Relaxed crystal structures

CaGeO3 (C2/c), relaxed in r2SCANh:
{"group": "C2/c", "cell": {"a": 10.351, "b": 9.628, "c": 5.466, "beta": 101.97}, "sites": [["Ca", "4e", 0, 0.0959, 0.25], ["Ca", "4e", 0, 0.6965, 0.25], ["Ge", "8f", 0.2105, 0.4067, 0.2695], ["O", "8f", 0.1198, 0.0995, 0.656], ["O", "8f", 0.1277, 0.2634, 0.1398], ["O", "8f", 0.1498, 0.4573, 0.5439]]}
